Relaxed structures: amorphous SiO2/HfO2 with an oxide layer of 50% Ba and 50% Be

Each slab has the added oxide between SiO2 below and HfO2 above. Learned potentials melted, quenched and relaxed it. DFT then relaxed only its middle, for up to 12 steps.

A slab (Ba4Be4Hf24O104Si24), relaxed in r2SCAN:
160
Lattice="10.5 0 0 0 10.5 0 0 0 29" pbc="T T F"
O 0.8 4.905 5.482
O 2.121 7.28 5.466
O 0.813 2.128 5.828
O 10.127 7.461 5.837
O 3.674 9.359 5.772
O 4.831 1.484 5.876
O 3.021 3.514 5.943
Si 0.868 6.426 6.05
O 6.137 9.443 6.107
Si 1.425 3.586 6.231
O 0.05 10.174 6.24
Si 3.241 7.932 6.438
Si 4.831 10.38 6.35
Si 4.372 2.923 6.632
O 5.405 4.219 6.616
O 4.287 6.705 6.623
Si 9.913 8.779 6.791
O 6.742 6.724 6.859
Si 0.687 0.964 6.978
O 8.355 8.876 7.021
Si 6.857 8.357 7.103
Si 5.452 5.758 7.229
O 2.126 0.716 7.72
O 1.055 6.288 7.669
O 1.073 3.748 7.806
O 4.603 10.493 7.942
O 2.691 8.242 7.956
O 10.264 1.556 8.201
O 4.023 2.496 8.175
O 0.096 8.623 8.253
Si 3.498 0.993 8.573
Si 1.317 7.613 8.559
O 6.269 8.581 8.589
O 5.309 5.519 8.836
Si 0.381 2.865 8.96
O 9.788 3.944 9.502
O 6.858 0.348 9.745
Si 6.47 9.282 10.025
O 1.243 7.302 10.104
O 3.569 0.795 10.178
O 1.258 2.435 10.247
O 7.787 2.772 10.429
Si 4.875 5.353 10.378
O 4.863 3.759 10.812
O 3.467 5.981 10.849
O 5.067 9.205 10.835
Si 7.44 1.283 10.917
Si 8.94 3.821 10.857
O 7.689 8.703 10.977
O 5.991 6.139 11.236
O 2.397 9.332 11.273
Si 3.804 10.126 11.316
O 8.405 5.221 11.433
Si 1.273 8.216 11.422
O 1.273 4.761 11.481
O 8.669 0.507 11.626
Si 0.998 3.175 11.687
O 10.344 8.897 11.693
O 6.217 1.591 11.958
O 9.877 3.126 12.009
Si 8.809 9.398 11.987
Si 5.446 3.014 12.118
Si 2.426 5.718 12.095
Si 7.06 5.572 12.292
O 1.729 7.144 12.57
O 4.066 0.02 12.85
O 6.507 4.077 12.789
O 1.769 2.576 12.922
O 4.364 2.621 13.264
O 3.085 4.961 13.338
O 7.224 6.529 13.534
O 8.609 9.183 13.547
Be 2.939 3.396 13.584
Be 4.137 1.124 13.872
Ba 6.4 9.305 14.782
Be 7.58 6.269 14.988
Ba 10.153 3.029 15.053
Ba 0.182 8.871 15.109
O 2.716 3.31 15.189
O 4.218 1.058 15.422
Ba 6.151 3.352 15.355
O 8.023 1.226 15.62
O 8.227 4.995 15.55
O 1.36 0.941 15.742
Si 2.825 4.862 15.709
O 4.318 5.509 15.728
O 1.457 5.709 15.677
Be 2.751 1.747 15.841
O 7.285 7.246 16.145
O 10.003 7.255 17.278
O 2.833 4.606 17.445
Hf 8.276 5.938 17.439
O 6.343 9.995 17.403
O 9.891 9.96 17.409
Hf 8.13 0.912 17.525
O 2.907 1.983 17.462
O 9.927 2.017 17.48
O 6.258 2.058 17.508
O 9.99 4.687 17.522
O 6.351 4.9 17.603
O 2.852 7.15 17.597
O 2.903 9.955 17.566
Hf 1.096 0.786 17.773
Hf 4.605 0.794 17.805
Hf 4.554 5.949 17.761
Hf 1.089 6.057 17.803
O 4.938 7.581 18.84
O 8.019 7.541 18.863
Hf 2.872 8.63 19.013
Hf 9.838 8.637 18.959
O 8.104 2.3 19.146
Hf 2.85 3.327 19.084
Hf 6.405 3.432 19.06
Hf 9.867 3.387 19.051
Hf 6.493 8.837 19.063
O 1.142 2.244 19.284
O 4.601 2.26 19.303
O 1.06 7.535 19.264
O 8.174 4.812 19.427
O 1.192 4.803 19.481
O 4.514 4.825 19.458
O 1.114 10.012 19.456
O 4.661 10.064 19.487
O 8.174 10.065 19.459
O 2.887 3.663 21.135
O 6.384 3.665 21.137
O 9.886 3.66 21.139
O 9.885 8.909 21.149
O 2.886 8.911 21.151
O 6.384 8.913 21.151
O 2.886 0.937 21.338
O 6.389 0.938 21.34
O 9.887 0.932 21.343
O 2.886 6.19 21.335
O 6.391 6.189 21.34
O 9.888 6.188 21.336
Hf 1.137 5.075 21.621
Hf 4.637 5.077 21.621
Hf 8.139 5.075 21.624
Hf 1.138 10.323 21.634
Hf 4.637 10.325 21.634
Hf 8.136 10.323 21.636
Hf 2.888 2.414 22.72
Hf 6.387 2.413 22.721
Hf 9.888 2.409 22.723
Hf 2.887 7.656 22.73
Hf 6.389 7.658 22.732
Hf 9.889 7.656 22.73
O 1.14 3.704 23.091
O 4.633 3.705 23.091
O 8.133 3.702 23.093
O 4.637 6.511 23.15
O 8.132 8.949 23.107
O 1.137 8.951 23.106
O 4.636 8.951 23.106
O 1.137 1.265 23.152
O 4.637 1.266 23.151
O 8.137 1.264 23.156
O 1.136 6.509 23.151
O 8.142 6.509 23.154

A slab (Ba4Be4Hf24O104Si24), relaxed in r2SCAN:
160
Lattice="10.5 0 0 0 10.5 0 0 0 29" pbc="T T F"
O 8.537 1.519 5.419
O 7.318 6.586 5.521
O 7.627 9.33 5.455
O 8.149 4.062 5.694
O 9.685 7.836 5.651
O 0.241 3.421 5.761
O 1.026 5.926 5.925
Si 7.677 0.293 6.149
Si 9.214 2.897 6.078
O 5.529 4.662 6.066
Si 8.112 7.9 6.085
O 2.837 4.144 6.313
Si 7.079 5.138 6.255
Si 0.442 7.311 6.503
O 6.146 0.677 6.583
Si 1.261 4.443 6.563
O 1.574 8.473 6.769
Si 4.309 4.074 6.991
O 4.557 2.524 7.304
O 8.451 0.153 7.567
O 9.367 2.627 7.676
O 7.882 7.853 7.706
O 7.405 5.312 7.847
Si 5.653 1.527 7.902
O 10.353 6.924 7.954
O 3.285 7.091 8.067
O 0.984 4.418 8.182
Si 2.449 8.462 8.153
Si 8.473 1.536 8.436
O 4.376 4.827 8.426
O 7.002 2.208 8.505
O 3.362 9.729 8.501
Si 7.291 6.694 8.695
O 5.745 7.101 8.843
Si 4.351 6.326 9.002
O 5.317 0.571 9.152
O 1.175 2.059 9.21
Si 0.262 3.386 9.151
O 9.77 9.252 9.333
Si 0.015 7.81 9.363
O 1.555 8.256 9.461
Si 4.13 10.22 9.828
O 8.961 1.116 9.914
O 7.872 6.645 10.152
O 9.946 3.895 10.34
O 3.166 0.78 10.528
Si 1.739 1.462 10.641
O 3.89 6.464 10.557
Si 9.726 10.318 10.558
O 10.243 7.16 10.807
O 4.534 9.032 10.818
O 0.634 0.394 11.112
O 1.996 2.748 11.602
Si 7.318 6.329 11.674
Si 4.425 7.6 11.653
O 9.15 9.46 11.822
O 7.207 4.781 11.887
O 5.96 7.166 11.987
Si 9.71 7.928 12.214
O 4.572 3.074 12.506
Ba 0.636 5.008 12.487
Be 7.902 3.609 12.577
O 8.401 7.063 12.645
O 7.107 2.312 12.762
Si 3.055 2.675 12.888
O 3.589 7.655 12.994
O 0.334 7.727 13.265
O 3.005 1.132 13.36
O 9.117 3.829 13.488
Si 5.796 2.762 13.565
O 2.495 3.734 13.939
Be 3.395 8.497 14.316
O 5.362 1.466 14.479
O 4.359 9.688 14.526
Ba 7.577 10.428 14.62
Si 3.918 0.712 14.684
O 6.037 3.915 14.671
Si 9.189 3.676 15.12
Ba 6.068 6.616 15.304
O 0.239 4.045 15.384
O 8.316 2.323 15.579
O 2.667 8.183 15.599
Ba 0.498 6.922 15.732
O 8.14 8.326 15.792
O 3.101 1.451 15.872
Be 6.998 3.527 15.88
O 8.182 4.776 15.85
Hf 2.157 3.496 16.01
O 2.521 5.191 16.764
O 1.203 2.467 17.399
O 6.644 3.309 17.383
O 4.575 7.079 17.384
O 6.952 10.325 17.421
Hf 3.168 8.487 17.531
O 4.26 10.277 17.617
O 9.413 10.357 17.597
O 9.508 6.599 17.747
O 7.033 6.688 17.66
O 3.683 3.227 17.825
O 9.255 3.262 17.843
Hf 8.181 8.527 17.759
Hf 8.111 1.531 17.908
O 1.721 10.031 17.952
Hf 2.834 1.266 18.087
Hf 8.132 4.997 18.068
O 1.64 7.457 18.237
Be 2.923 4.789 18.331
Hf 5.347 3.292 19.079
O 1.467 4.799 19.101
Hf 5.529 6.792 19.118
Hf 5.603 10.247 19.114
Hf 0.298 3.14 19.17
Hf 0.179 10.319 19.172
O 6.661 1.584 19.288
Hf 0.309 6.535 19.266
O 6.755 8.55 19.293
O 6.624 4.916 19.411
O 4.095 5.099 19.476
O 9.673 8.493 19.547
O 4.19 1.445 19.631
O 9.362 1.437 19.604
O 1.443 1.467 19.626
O 4.166 8.489 19.584
O 9.427 4.94 19.699
O 0.069 3.224 21.294
O 5.316 3.229 21.274
O 0.067 6.729 21.297
O 5.314 6.733 21.276
O 0.068 10.231 21.296
O 5.314 10.24 21.272
O 2.787 3.231 21.478
O 8.041 3.226 21.482
O 2.785 6.733 21.474
O 8.042 6.73 21.484
O 2.785 10.232 21.476
O 8.041 10.229 21.48
Hf 3.904 1.482 21.756
Hf 9.159 1.478 21.776
Hf 3.903 4.983 21.757
Hf 9.156 4.978 21.779
Hf 3.902 8.484 21.755
Hf 9.157 8.48 21.779
Hf 1.323 3.229 22.876
Hf 6.564 3.227 22.863
Hf 1.323 6.73 22.877
Hf 6.564 6.731 22.863
Hf 1.323 10.23 22.877
Hf 6.565 10.231 22.861
O 5.272 1.487 23.233
O 5.271 4.984 23.23
O 5.272 8.489 23.226
O 0.028 1.482 23.254
O 2.472 1.479 23.294
O 7.714 1.477 23.295
O 0.026 4.98 23.253
O 2.471 4.982 23.292
O 7.71 4.977 23.294
O 0.028 8.482 23.254
O 2.472 8.48 23.293
O 7.712 8.481 23.296

A slab (Ba4Be4Hf24O104Si24), relaxed in r2SCAN:
160
Lattice="10.5 0 0 0 10.5 0 0 0 28" pbc="T T F"
O 0.289 7.352 5.013
O 8.168 8.371 5.011
O 5.524 9.154 5.143
O 7.539 0.433 5.171
O 8.546 5.795 5.22
O 2.95 8.216 5.218
O 7.878 3.098 5.547
Si 9.219 7.242 5.546
Si 7.068 9.426 5.613
O 3.415 0.221 5.873
O 9.895 1.526 5.94
O 10.325 4.081 5.918
Si 1.636 7.568 5.939
Si 4.06 9.236 5.872
Si 8.265 1.59 6.048
Si 8.732 4.411 6.039
O 1.94 2.366 6.066
Si 0.412 2.685 6.483
O 2.099 6.208 6.712
Si 2.875 1.327 6.917
O 1.203 8.597 7.129
O 9.375 7.399 7.163
O 7.112 9.356 7.245
O 4.313 8.902 7.423
O 7.849 1.303 7.627
O 4.19 2.051 7.563
O 8.316 4.594 7.583
Si 10.303 8.498 7.926
O 9.588 9.929 7.877
O 1.874 0.763 8.107
O 0.317 2.795 8.111
O 5.764 4.244 8.112
O 3.12 4.274 8.137
Si 2.657 5.803 8.187
Si 8.041 10.284 8.212
Si 4.426 3.384 8.465
O 3.954 6.67 8.642
Si 7.223 4.497 8.765
Si 4.035 8.274 8.872
Si 0.997 1.676 9.134
O 1.615 6.106 9.396
O 0.037 8.136 9.478
O 2.603 8.611 9.564
O 7.106 5.852 9.656
O 7.782 0.039 9.773
O 7.52 3.296 9.793
O 10.283 1.016 9.94
O 5.175 8.767 9.901
O 4.425 2.958 10.057
Si 1.431 7.599 10.101
O 2.094 1.984 10.306
Si 8.947 0.694 10.765
Si 3.573 1.886 11
O 4.357 0.462 11.152
Si 7.482 6.124 11.226
O 8.39 7.48 11.23
Si 7.633 3.331 11.433
Si 4.962 9.426 11.387
O 8.522 1.968 11.666
O 8.403 4.812 11.7
O 1.497 7.488 11.69
O 9.171 9.912 11.691
Si 8.055 8.823 12.083
O 6.496 9.434 12.065
Ba 4.256 5.053 12.216
O 6.28 6.4 12.223
O 6.302 3.281 12.28
O 3.98 8.55 12.292
O 3.39 2.558 12.467
Be 2.682 7.812 12.664
O 8.436 8.441 13.61
Ba 10.069 6.37 13.762
O 2.603 6.885 13.908
O 9.511 0.366 14.146
Si 3.026 2.542 14.128
O 1.425 2.74 14.236
Ba 6.424 1.634 14.418
Be 8.669 9.713 14.51
O 3.7 1.216 14.713
O 3.934 3.838 14.675
Ba 6.209 7.581 14.765
O 8.663 2.898 14.927
O 8.05 5.707 15.126
Hf 10.394 1.703 15.178
O 3.62 9.116 15.516
O 7.546 9.818 15.539
Be 3.089 0.157 15.729
O 1.396 0.412 15.812
Hf 2.553 7.556 15.77
O 0.741 8.199 15.982
Hf 8.281 4.214 16.313
O 6.292 3.537 16.56
Hf 4.379 4.354 16.665
O 10.296 3.149 16.816
O 2.68 5.752 16.812
O 5.378 6.165 16.846
O 9.59 0.669 17.027
O 2.599 3.189 16.985
O 6.164 0.847 17.215
O 9.888 5.616 17.17
O 3.343 0.389 17.328
O 7.765 7.821 17.435
Hf 0.919 9.796 17.375
Hf 7.761 9.915 17.479
Hf 1.127 4.515 17.551
Be 4.838 10.471 17.906
O 2.383 8.339 18.127
O 5.696 9.075 18.135
O 9.782 8.979 18.276
O 8.144 3.27 18.365
Hf 6.321 2.313 18.536
O 4.551 3.375 18.497
Hf 9.38 7.05 18.452
Hf 6.068 7.161 18.452
Hf 2.865 1.944 18.577
Hf 9.764 2.06 18.583
O 1.05 0.711 18.983
O 7.981 0.792 19.119
O 0.987 3.298 19.072
O 1.226 6.171 19.068
O 4.131 6.408 19.113
Si 2.635 7.075 19.055
O 4.606 0.901 19.226
O 7.77 6.082 19.158
O 2.69 2.027 20.758
O 6.186 2.024 20.757
O 9.69 2.022 20.757
O 2.683 7.276 20.753
O 6.189 7.273 20.754
O 9.692 7.273 20.754
O 2.688 4.749 20.948
O 6.19 4.747 20.948
O 9.689 4.744 20.944
O 2.689 10.001 20.949
O 6.189 9.997 20.946
O 9.689 9.997 20.945
Hf 0.94 0.617 21.24
Hf 4.44 0.618 21.241
Hf 7.94 0.615 21.239
Hf 0.938 5.867 21.236
Hf 4.439 5.865 21.236
Hf 7.941 5.864 21.237
Hf 2.688 3.282 22.341
Hf 6.189 3.28 22.34
Hf 9.689 3.28 22.339
Hf 2.687 8.53 22.337
Hf 6.188 8.53 22.336
Hf 9.689 8.529 22.337
O 0.939 1.989 22.712
O 4.44 1.99 22.713
O 7.938 1.988 22.708
O 0.938 7.238 22.71
O 4.435 7.24 22.704
O 7.941 7.238 22.707
O 0.937 4.431 22.766
O 4.438 4.432 22.766
O 7.94 4.431 22.767
O 0.938 9.681 22.766
O 4.439 9.68 22.766
O 7.938 9.679 22.765

A slab (Ba4Be4Hf24O104Si24), relaxed in r2SCAN:
160
Lattice="10.5 0 0 0 10.5 0 0 0 29" pbc="T T F"
O 8.62 4.161 5.369
O 0.747 5.16 5.527
O 5.714 4.137 5.561
O 2.702 7.331 5.654
O 5.277 7.773 5.841
O 3.892 2.138 5.989
Si 7.195 4.681 6.04
O 7.341 6.293 5.978
Si 10.064 4.243 6.189
Si 2.022 5.938 6.244
O 3.81 9.864 6.166
O 3.202 4.806 6.277
Si 4.367 3.67 6.412
Si 3.845 8.242 6.409
O 0.061 2.708 6.538
O 7.486 8.92 6.627
Si 6.628 7.547 6.695
O 9.301 0.423 6.807
Si 3.911 0.792 6.947
O 9.757 8.275 7.54
Si 8.727 9.537 7.458
O 7.202 4.192 7.577
O 9.688 4.899 7.64
O 1.394 6.51 7.627
Si 9.943 1.676 7.662
O 5.21 1.019 7.943
O 2.667 0.768 7.958
O 4.679 3.568 8.001
O 3.847 7.892 8.013
O 6.277 7.185 8.262
Si 0.535 7.675 8.347
Si 8.517 4.153 8.497
O 8.979 2.593 8.614
O 1.433 8.998 8.591
O 0.371 0.977 8.793
Si 5.148 2.332 8.93
O 8.257 10.079 8.909
Si 1.675 0.043 8.995
Si 4.896 7.31 9.12
O 6.517 2.623 9.742
O 8.266 4.99 9.809
O 4.317 5.932 9.82
O 0.03 7.083 9.783
O 4.011 2.196 10.072
O 4.935 8.361 10.357
O 2.318 0.045 10.451
Si 8.324 9.951 10.535
O 7.593 8.506 10.724
O 1.89 5.755 11.034
O 7.541 0.734 11.219
Si 3.484 5.654 11.211
Si 0.477 6.53 11.247
Si 6.985 2.248 11.264
O 9.732 9.889 11.342
Si 8.397 4.94 11.399
Si 4.095 2.572 11.63
O 8.021 3.399 11.814
O 3.781 4.167 11.847
O 9.922 5.363 11.793
Si 2.575 0.048 12.034
O 7.382 6.074 11.963
Si 4.671 8.25 11.959
Si 7.502 7.698 12.122
O 5.621 2.336 12.17
O 3.93 6.826 12.251
O 0.588 7.722 12.313
O 3.09 1.58 12.43
O 3.824 9.536 12.441
O 6.077 8.208 12.788
Si 10.271 9.142 12.768
O 1.312 10.031 12.814
O 8.737 8.158 12.993
O 9.992 9.702 14.307
Be 10.144 0.615 15.011
Ba 4.567 3.584 15.035
Ba 10.025 4.174 14.985
O 7.388 3.735 15.144
O 1.079 1.207 15.184
Ba 7.517 9.075 15.281
O 1.504 6.68 15.547
Ba 2.319 9.175 15.507
O 8.82 1.254 15.582
O 5.964 1.405 15.585
Be 7.369 2.227 15.707
O 5.753 5.879 15.776
O 9.21 6.601 15.787
Be 6.986 4.971 15.936
Be 0.116 7.146 16.021
O 1.968 3.894 16.149
Hf 1.648 2.019 16.905
Hf 2.16 5.708 17.214
O 4.281 9.897 17.179
O 3.701 2.077 17.271
O 10.294 2.818 17.262
O 0.236 8.005 17.334
O 7.306 2.397 17.415
Hf 5.508 1.048 17.525
O 4.01 4.763 17.463
O 7.374 5.063 17.498
O 7.189 7.62 17.467
O 7.346 10.323 17.542
O 0.324 0.263 17.575
O 0.183 5.345 17.636
O 3.476 7.309 17.701
Hf 8.981 1.24 17.796
Hf 5.446 6.307 17.784
Hf 8.927 6.489 17.858
Hf 3.924 8.987 18.937
Hf 0.167 9.246 18.93
O 1.83 2.575 18.966
Hf 3.704 3.496 19.017
Hf 7.227 3.674 19.037
Hf 0.156 3.839 19.041
Hf 7.226 8.966 19.044
O 5.476 2.502 19.109
O 5.521 7.772 19.27
O 9.02 7.906 19.273
O 8.979 2.579 19.363
O 2.079 5.08 19.354
O 2.075 9.744 19.392
O 5.502 10.325 19.446
O 5.578 5.058 19.457
O 8.946 5.125 19.493
O 9.016 10.402 19.462
O 0.264 3.901 21.127
O 3.763 3.906 21.124
O 7.271 3.901 21.126
O 7.275 9.149 21.135
O 0.268 9.15 21.134
O 3.766 9.155 21.132
O 0.263 1.178 21.33
O 3.765 1.18 21.324
O 7.267 1.176 21.328
O 0.266 6.429 21.327
O 3.767 6.433 21.32
O 7.268 6.429 21.324
Hf 2.013 0.066 21.617
Hf 5.515 0.067 21.616
Hf 9.017 0.064 21.621
Hf 2.017 5.318 21.608
Hf 5.516 5.319 21.607
Hf 9.017 5.316 21.612
Hf 0.264 2.655 22.715
Hf 3.764 2.656 22.709
Hf 7.265 2.653 22.713
Hf 0.267 7.901 22.719
Hf 3.768 7.902 22.714
Hf 7.27 7.9 22.718
O 2.015 1.51 23.139
O 5.513 1.51 23.137
O 9.013 1.508 23.143
O 5.513 3.95 23.078
O 9.014 3.949 23.088
O 2.014 3.951 23.083
O 2.02 6.756 23.136
O 5.517 6.756 23.135
O 9.016 6.754 23.14
O 2.015 9.198 23.091
O 5.518 9.198 23.088
O 9.02 9.197 23.097

A slab (Ba4Be4Hf24O104Si24), relaxed in r2SCAN:
160
Lattice="10.5 0 0 0 10.5 0 0 0 29" pbc="T T F"
O 6.755 5.609 5.463
O 3.919 6.022 5.453
O 9.316 6.219 5.47
O 10.026 8.776 5.469
O 8.464 3.611 5.637
O 1.366 6.71 5.635
O 8.96 0.891 5.851
Si 8.218 5.173 6.036
Si 10.4 7.28 6.037
O 2.693 2.35 6.149
Si 5.292 5.45 6.136
O 5.055 3.831 6.204
O 0.951 0.298 6.317
Si 9.948 10.167 6.319
Si 2.692 6.386 6.487
Si 8.991 2.382 6.556
O 4.995 1.237 6.844
Si 4.161 2.634 6.821
O 0.071 2.704 6.828
Si 1.38 1.749 6.915
O 3.12 7.67 7.381
O 5.401 6.365 7.503
O 5.299 9.043 7.455
O 2.547 5.173 7.58
O 8.339 5.241 7.655
O 10.437 7.407 7.668
O 9.418 9.768 7.817
O 8.08 2.36 7.91
Si 5.199 0.071 7.97
Si 4.609 7.704 8.038
O 3.86 3.095 8.343
O 1.715 1.569 8.478
O 6.625 0.3 8.678
Si 9.597 8.398 8.667
O 3.906 0.121 8.948
Si 3.162 4.442 8.908
O 8.208 7.57 8.937
Si 8.342 5.941 9.096
Si 7.375 1.701 9.197
Si 2.672 0.958 9.628
O 4.489 4.921 9.727
O 4.503 7.651 9.673
O 6.366 2.865 9.812
O 6.992 5.478 9.786
O 1.999 4.427 10.029
O 9.58 5.407 9.992
O 10.175 8.765 10.11
O 8.388 1.187 10.345
Si 5.925 4.393 10.26
O 2.034 7.906 10.419
O 1.704 10.475 10.458
O 3.283 2.023 10.612
Si 1.055 9.082 10.892
Si 3.51 7.565 11.011
Si 9.638 4.777 11.491
O 9.366 3.203 11.602
Si 2.136 4.876 11.588
O 3.152 6.119 11.746
Si 8.766 1.695 11.898
O 5.941 4.635 11.861
Be 3.449 2.371 12.016
Ba 5.96 10.133 12.046
O 0.609 5.149 12.109
O 4.027 8.498 12.176
O 8.514 5.515 12.399
O 10.046 0.867 12.489
O 0.785 9.101 12.496
O 2.75 3.701 12.564
O 7.495 1.461 12.78
Si 6.951 5.32 12.947
O 4.198 1.462 12.996
Si 0.437 10.404 13.436
O 6.617 6.773 13.556
O 1.799 0.708 13.805
Be 3.19 3.896 14.082
O 7.048 4.184 14.093
Si 3.269 1.194 14.294
O 4.115 4.974 14.55
Ba 3.654 7.545 14.735
Be 7.015 7.844 14.661
O 6.018 9.024 14.79
O 10.34 9.935 14.843
O 3.053 2.664 14.991
Ba 9.302 5.571 15.153
O 3.928 0.172 15.327
Hf 5.609 4.097 15.476
O 8.352 7.862 15.478
O 1.257 6.209 15.908
Hf 5.933 0.157 15.989
O 6.148 2.229 16.1
O 7.885 0.127 16.198
O 6.606 5.573 16.223
Hf 9.267 9.331 16.44
Ba 1.232 2.182 16.881
O 10.04 4.35 17.498
O 4.728 7.301 17.641
O 4.968 4.024 17.686
O 2.289 4.216 17.725
O 0.203 0.016 17.762
Hf 1.058 5.781 17.763
O 5.332 0.513 17.881
O 0.179 7.867 17.871
Hf 6.159 5.911 18.121
Hf 6.322 2.443 18.202
Be 0.978 9.268 18.533
O 8.446 9.388 18.542
O 8.194 1.899 18.609
O 7.762 6.828 18.623
O 7.276 4.197 18.81
O 2.581 9.351 18.804
O 2.821 2.08 19.049
Hf 3.546 4.041 19.209
Hf 9.427 0.486 19.304
Hf 9.193 3.908 19.265
O 2.457 6.139 19.271
Hf 3.782 7.649 19.332
Hf 3.908 0.422 19.351
Hf 9.289 7.671 19.374
O 10.185 5.744 19.733
O 5.208 2.273 19.844
O 10.39 2.321 19.808
O 4.993 5.77 19.832
O 4.993 9.243 19.923
O 0.102 9.306 19.94
O 3.914 0.53 21.48
O 9.164 0.535 21.477
O 3.917 4.031 21.48
O 9.167 4.037 21.479
O 3.919 7.536 21.483
O 9.171 7.529 21.48
O 1.189 0.53 21.673
O 6.438 0.532 21.676
O 1.192 4.031 21.675
O 6.442 4.032 21.674
O 1.197 7.53 21.674
O 6.444 7.529 21.676
Hf 0.075 2.281 21.961
Hf 5.324 2.282 21.963
Hf 0.077 5.782 21.964
Hf 5.328 5.781 21.964
Hf 0.077 9.279 21.96
Hf 5.325 9.28 21.965
Hf 2.66 0.529 23.062
Hf 7.909 0.531 23.061
Hf 2.66 4.028 23.064
Hf 7.912 4.031 23.063
Hf 2.663 7.53 23.065
Hf 7.914 7.53 23.064
O 3.951 2.28 23.432
O 9.202 2.283 23.43
O 3.954 5.778 23.433
O 9.205 5.781 23.436
O 3.954 9.282 23.438
O 9.204 9.283 23.428
O 1.511 2.278 23.49
O 6.761 2.283 23.491
O 1.513 5.781 23.494
O 6.764 5.78 23.493
O 1.512 9.279 23.489
O 6.763 9.279 23.49

A slab (Ba4Be4Hf24O104Si24), relaxed in r2SCAN:
160
Lattice="10.5 0 0 0 10.5 0 0 0 29" pbc="T T F"
O 10.09 9.16 5.418
O 9.346 1.275 5.502
O 10.116 6.56 5.487
O 9.196 4.045 5.634
O 2.081 8.043 5.727
Si 0.441 7.893 5.999
O 7.469 5.895 6.168
Si 9.2 10.285 6.194
Si 9.087 5.543 6.279
O 4.703 9.292 6.318
O 7.614 9.796 6.29
Si 9.341 2.633 6.423
O 5.853 1.203 6.484
O 4.55 5.86 6.474
Si 3.198 8.731 6.8
Si 6.062 10.117 6.829
O 5.995 3.833 6.945
Si 6.083 5.442 6.941
O 0.166 2.857 7.325
Si 6.465 2.39 7.427
O 8.076 2.392 7.402
O 2.293 9.936 7.394
O 0.282 7.858 7.641
O 10.027 10.475 7.599
O 1.754 5.787 7.742
Si 3.392 6.002 7.676
O 9.614 5.577 7.855
O 3.493 7.612 7.952
Si 1.002 10.329 8.293
O 6.267 6.156 8.384
O 6.15 9.936 8.446
Si 0.398 6.431 8.451
O 3.85 4.76 8.645
O 1.461 1.271 8.875
O 6.029 2.026 8.945
Si 0.568 2.601 8.867
O 1.404 3.851 9.457
Si 5.788 0.549 9.634
O 9.696 2.51 9.669
O 0.853 9.477 9.665
O 7.501 4.118 9.9
Si 2.886 4.328 9.929
Si 6.828 5.616 9.854
O 4.199 0.578 10.035
O 0.188 6.603 10.022
O 8.051 6.632 10.374
O 3.428 3.036 10.744
Si 8.737 3.312 10.664
O 2.703 5.777 10.685
O 6.593 0.292 10.964
O 5.666 5.644 10.975
Si 9.479 6.161 11.005
Si 3.478 1.428 11.213
Si 1.108 9.827 11.23
O 9.537 4.597 11.323
O 2.068 0.629 11.474
O 1.845 8.39 11.714
O 8.413 2.233 11.783
Si 2.572 6.921 11.854
O 10.277 10.311 12.006
Ba 7.814 9.086 12.145
O 9.748 6.961 12.414
O 4.067 7.185 12.392
Si 5.346 6.158 12.521
Be 9.528 1.286 12.648
O 4.069 1.478 12.7
O 1.71 6.088 12.976
O 6.612 6.948 13.08
Ba 6.358 2.311 13.162
O 10.408 2.506 13.293
O 4.942 4.903 13.469
Si 0.271 6.394 13.58
O 8.721 0.524 13.87
O 10.019 5.129 14.224
Ba 2.063 1.564 14.342
Si 9.776 3.471 14.433
O 0.45 7.575 14.687
O 8.224 3.367 14.85
Be 4.638 4.322 14.877
Ba 7.465 6.151 15.281
O 3.375 3.574 15.409
O 6.919 9.271 15.43
Hf 8.424 0.068 15.69
O 0.193 3.122 15.709
O 5.934 4.144 15.72
O 6.595 1.182 15.793
Si 0.919 8.312 16.038
Be 5.983 10.298 16.088
O 2.421 8.917 16.188
O 10.213 9.414 16.326
Hf 6.921 2.899 16.828
O 8.83 1.585 17.139
O 1.685 1.983 17.437
Hf 3.215 3.638 17.351
O 4.253 5.366 17.368
O 0.713 7.365 17.352
O 5.152 10.193 17.44
O 4.91 2.502 17.579
O 8.46 4.213 17.566
O 1.35 4.644 17.625
Hf 10.321 3.223 17.653
O 8.155 7.024 17.764
O 7.945 9.684 17.838
Hf 3.626 8.769 17.851
Hf 9.563 8.388 18.184
Be 6.404 9.204 18.345
O 5.425 7.885 18.356
O 6.887 2.055 18.945
O 2.939 7.323 18.993
Hf 8.459 0.793 19.085
Hf 5.031 1.172 19.098
Hf 8.427 5.598 19.09
Hf 1.316 6.011 19.088
Hf 4.732 6.05 19.098
Hf 1.628 1.108 19.216
O 10.221 1.928 19.269
O 3.059 10.049 19.256
O 3.247 2.119 19.542
O 10.169 4.558 19.544
O 6.514 5.058 19.528
O 10.077 9.865 19.512
O 3.071 4.839 19.628
O 10.035 7.04 19.551
O 6.464 10.075 19.667
O 1.336 0.656 21.241
O 4.847 0.65 21.246
O 8.347 0.655 21.243
O 1.331 5.903 21.238
O 4.846 5.9 21.24
O 8.335 5.906 21.241
O 1.336 3.38 21.432
O 4.839 3.374 21.43
O 8.337 3.379 21.434
O 1.341 8.63 21.428
O 4.844 8.627 21.433
O 8.342 8.628 21.439
Hf 3.088 4.493 21.72
Hf 6.588 4.497 21.724
Hf 10.085 4.498 21.722
Hf 3.092 9.746 21.725
Hf 6.595 9.746 21.727
Hf 10.092 9.75 21.725
Hf 1.337 1.913 22.823
Hf 4.84 1.912 22.825
Hf 8.339 1.912 22.825
Hf 1.338 7.163 22.819
Hf 4.841 7.16 22.822
Hf 8.341 7.16 22.826
O 3.089 0.621 23.192
O 6.596 0.622 23.196
O 10.092 0.622 23.199
O 3.088 3.062 23.25
O 3.089 5.87 23.184
O 6.59 5.87 23.198
O 10.086 5.872 23.194
O 3.089 8.31 23.25
O 6.585 3.063 23.254
O 10.087 3.064 23.252
O 6.589 8.312 23.255
O 10.095 8.313 23.252
